Relaxed surfaces of Li2ZnSiSe4 (I-42m)

Miller indices refer to the conventional cell with roughly a = 5.6 Å, c = 11.6 Å. A slab's termination, or an adsorbate's site, needn't be the most stable one. Unless it was free, the lattice is the bulk crystal's, which may come from another functional.

A (112) slab (8 Li, 16 Se, 4 Si and 4 Zn atoms), relaxed in r2SCAN+rVV10 with the first 12 atoms held:
32
Lattice="7.0475 0 0 0 7.7395 0 0 0 26.7998" pbc="T T F"
Zn 2.798 0 11.024
Li 6.322 1.935 11.024
Si 2.798 3.87 11.024
Li 6.322 5.805 11.024
Se 2.956 3.87 13.301
Se 2.826 0 13.499
Se 6.565 1.817 13.498
Se 6.565 5.923 13.498
Si 0.673 0 14.258
Li 4.197 1.935 14.258
Zn 0.673 3.87 14.258
Li 4.197 5.805 14.258
Se 4.095 1.82 6.801
Se 4.095 5.919 6.801
Se 0.187 0 6.996
Li 1.779 1.686 7.74
Li 1.779 6.054 7.74
Si 5.155 0 7.791
Zn 4.518 3.87 7.949
Se 5.076 0 10.097
Se 1.654 2.067 10.21
Se 1.654 5.673 10.21
Se 4.96 3.87 10.315
Se 0.811 0 16.556
Se 0.662 3.87 16.635
Se 4.318 2.083 16.842
Se 4.318 5.657 16.842
Zn 5.477 0 16.941
Li 1.907 2.034 17.655
Si 5.653 3.87 17.69
Li 1.907 5.705 17.655
Se 6.021 3.87 19.784

A (001) slab (6 Li, 12 Se, 3 Si and 3 Zn atoms), relaxed in r2SCAN+rVV10:
24
Lattice="5.4727 0 0 0 5.4727 0 0 0 31.7302" pbc="T T F"
Li 0 2.736 7.616
Se 3.869 1.319 8.57
Se 1.604 4.153 8.57
Zn 0 0 9.966
Si 2.736 2.736 9.964
Se 1.43 1.473 11.354
Se 4.042 4 11.354
Li 2.736 0 12.895
Li 0 2.736 12.941
Se 4.184 1.28 14.482
Se 1.289 4.193 14.482
Si 0 0 15.865
Zn 2.736 2.736 15.865
Se 1.289 1.28 17.248
Se 4.184 4.193 17.248
Li 2.736 0 18.835
Li 0 2.736 18.789
Se 4.042 1.473 20.376
Se 1.43 4 20.376
Zn 0 0 21.764
Si 2.736 2.736 21.766
Se 1.604 1.319 23.16
Se 3.869 4.153 23.16
Li 0 2.736 24.114

A (101) slab (12 Li, 24 Se, 6 Si and 6 Zn atoms), relaxed in r2SCAN+rVV10 with the first 22 atoms held:
48
Lattice="7.0475 0 0 -2.7978 10.0866 0 0 0 28.9496" pbc="T T F"
Se 0.159 1.509 11.259
Se 2.283 6.552 11.259
Zn 4.923 0.895 11.993
Zn 0 5.939 11.993
Se 3.767 2.958 12.727
Se -1.156 8.001 12.727
Li 1.399 2.38 13.234
Li 3.524 7.423 13.234
Se 0.029 4.351 13.893
Se 2.153 9.394 13.893
Si 4.923 3.865 14.475
Si 0 8.908 14.475
Se 1.642 0.702 15.057
Se 3.767 5.745 15.057
Li 6.322 0.306 15.716
Li 1.399 5.349 15.716
Se 5.081 2.404 16.223
Se 0.159 7.447 16.223
Zn 2.798 1.79 16.956
Zn 4.923 6.834 16.956
Se 1.642 3.853 17.69
Se 3.767 8.896 17.69
Se 1.272 7.26 7.483
Se 6.088 2.268 7.656
Li 3.652 1.63 8.219
Li -0.929 6.521 8.164
Se 2.211 3.497 8.857
Zn 6.299 0.377 9.016
Se 4.415 8.298 8.952
Si 2.184 7.798 9.368
Si 0.133 3.128 9.48
Se 1.175 9.887 10
Se -1.123 4.933 10.093
Li 3.524 4.443 10.703
Li -1.246 9.478 10.742
Li 1.278 8.365 18.201
Li -0.737 3.312 18.258
Se 2.83 0.305 18.877
Se 4.83 5.39 18.953
Si -2.142 10.046 19.486
Si 2.646 4.621 19.577
Zn 3.6 7.464 19.885
Se 1.426 6.558 19.99
Se 6.501 1.693 20.094
Li 4.081 1.534 20.666
Li -0.888 6.401 20.935
Se -2.028 8.662 21.317
Se 2.919 3.558 21.437

A (102) slab (12 Li, 24 Se, 6 Si and 6 Zn atoms), relaxed in r2SCAN+rVV10:
48
Lattice="5.4727 0 0 0 16.0802 0 0 0 24.3272" pbc="T T F"
Se 4.141 2.11 6.726
Se 4.354 9.953 6.89
Se 4.11 6.259 7.136
Li 5.457 4.016 7.237
Se 3.832 14.203 7.17
Li 5.374 12.273 7.284
Zn 5.086 0.21 7.574
Si 5.152 8.113 7.688
Li 2.935 2.16 8.843
Li 2.838 10.338 8.979
Se 1.423 8.198 9.057
Si 2.722 14.255 9.131
Se 1.484 0.09 9.175
Se 1.437 12.357 9.174
Se 1.336 4.144 9.325
Zn 2.784 6.057 9.268
Se 4.023 14.369 11.022
Se 4.173 2.456 11.132
Li 0.016 0.318 11.173
Si 0.04 4.283 11.205
Se 4.294 6.231 11.182
Li 0.068 8.396 11.204
Se 4.038 10.366 11.221
Zn 0.009 12.391 11.18
Zn 2.745 2.416 13.147
Se 1.301 4.442 13.106
Li 2.804 6.411 13.123
Se 1.558 8.576 13.145
Si 2.777 10.525 13.122
Se 1.437 12.352 13.195
Li 2.752 14.49 13.154
Se 1.287 0.439 13.305
Se 4.072 10.663 15.002
Zn 0.048 8.75 15.059
Si 5.458 0.552 15.196
Se 4.173 2.45 15.153
Se 4.22 14.718 15.152
Li 0.102 4.469 15.348
Se 4.159 6.609 15.271
Li 0.199 12.647 15.485
Si 2.416 6.694 16.639
Zn 2.35 14.597 16.753
Li 2.638 2.534 17.043
Li 2.721 10.792 17.091
Se 1.096 0.605 17.157
Se 1.373 8.549 17.191
Se 1.617 4.855 17.437
Se 1.405 12.697 17.601

A (101) slab (12 Li, 24 Se, 6 Si and 6 Zn atoms), relaxed in r2SCAN+rVV10 with the first 22 atoms held:
48
Lattice="5.4727 0 0 0 12.9893 0 0 0 28.9496" pbc="T T F"
Se 1.285 6.055 11.259
Se 4.021 12.55 11.259
Zn 2.736 4.189 11.993
Zn 0 10.684 11.993
Se 1.285 2.323 12.727
Se 4.021 8.817 12.727
Li 2.736 0.365 13.234
Li 0 6.86 13.234
Se 4.188 4.832 13.893
Se 1.452 11.326 13.893
Si 0 3.036 14.475
Si 2.736 9.531 14.475
Se 4.188 1.24 15.057
Se 1.452 7.735 15.057
Li 2.736 5.707 15.716
Li 0 12.202 15.716
Se 1.285 3.749 16.223
Se 4.021 10.244 16.223
Zn 2.736 1.883 16.956
Zn 0 8.378 16.956
Se 1.285 0.017 17.69
Se 4.021 6.512 17.69
Se 0.866 4.424 7.638
Se 3.797 11.191 7.644
Li 3.287 4.858 7.826
Li 5.282 9.122 8.174
Se 4.198 7.092 8.826
Se 1.644 0.829 8.858
Zn 5.418 12.229 8.972
Si 0.022 5.317 9.473
Si 2.675 11.9 9.492
Se 4.01 3.61 10.044
Se 1.335 10.104 10.026
Li 0.051 1.81 10.648
Li 2.801 7.898 10.669
Li 0.065 4.669 18.281
Li 2.787 10.757 18.302
Se 4.071 2.463 18.924
Se 1.274 8.956 18.906
Si 5.412 0.667 19.457
Si 2.758 7.25 19.477
Zn 2.681 0.337 19.977
Se 1.462 5.475 20.124
Se 4.38 11.738 20.092
Li 2.546 3.444 20.776
Li 0.551 7.708 21.124
Se 1.061 1.376 21.306
Se 3.602 8.143 21.312

A (101) slab (20 Li, 40 Se, 10 Si and 10 Zn atoms), relaxed in r2SCAN+rVV10 with the first 30 atoms held:
80
Lattice="7.0475 0 0 -2.7978 10.0866 0 0 0 38.8761" pbc="T T F"
Se 1.642 0.702 15.057
Se 3.767 5.745 15.057
Li 6.322 0.306 15.716
Li 1.399 5.349 15.716
Se 5.081 2.404 16.223
Se 0.159 7.447 16.223
Zn 2.798 1.79 16.956
Zn 4.923 6.834 16.956
Se 1.642 3.853 17.69
Se 3.767 8.896 17.69
Li -0.726 3.275 18.197
Li 1.399 8.318 18.197
Se 2.826 0.203 18.856
Se 4.951 5.246 18.856
Si 2.798 4.76 19.438
Si -2.125 9.803 19.438
Se 6.565 1.597 20.02
Se 1.642 6.641 20.02
Li 4.197 1.201 20.679
Li -0.726 6.244 20.679
Se 2.956 3.299 21.186
Se -1.966 8.342 21.186
Zn 0.673 2.686 21.92
Zn 2.798 7.729 21.92
Se -0.483 4.748 22.654
Se 1.642 9.791 22.654
Li 4.197 4.17 23.16
Li -0.726 9.214 23.16
Se 0.702 1.098 23.819
Se 2.826 6.142 23.819
Se 1.196 7.298 7.548
Se 5.965 2.257 7.612
Li 3.556 1.559 8.246
Li -1.021 6.542 8.154
Se 2.138 3.498 8.724
Zn 6.216 0.361 8.971
Se 4.344 8.277 9
Si 0.064 3.151 9.387
Si 2.123 7.774 9.448
Se -1.166 4.95 10.072
Se 1.156 9.872 10.096
Li 3.481 4.377 10.594
Li -1.287 9.499 10.712
Se 0.114 1.534 11.13
Se 2.243 6.436 11.298
Zn -0.031 5.931 12.004
Zn 4.916 0.92 12.089
Se 3.763 2.982 12.708
Se -1.134 8.036 12.714
Li 1.401 2.333 13.187
Li 3.538 7.398 13.186
Se 0.02 4.316 13.877
Se 2.172 9.369 13.915
Si 4.915 3.862 14.475
Si 0.005 8.91 14.482
Si 5.594 0.614 24.389
Si 0.677 5.652 24.407
Se 4.41 2.461 24.999
Se -0.5 7.533 24.965
Li 2.012 2.096 25.7
Li 4.194 7.104 25.674
Se 2.979 9.24 26.129
Se 0.84 4.247 26.199
Zn 0.704 8.641 26.798
Zn 5.608 3.549 26.866
Se 4.398 5.534 27.576
Se 2.36 0.593 27.749
Li 6.901 0.039 28.137
Li 2.059 5.049 28.303
Se 5.681 2.071 28.82
Se 0.579 7.165 28.79
Si -1.581 6.359 29.424
Si 3.527 1.716 29.505
Se 4.235 8.28 29.867
Zn -0.627 9.194 29.865
Se 2.343 3.451 30.158
Li -0.097 3.279 30.604
Li 1.924 8.073 30.825
Se 3.639 0.271 31.29
Se -1.246 5.335 31.301
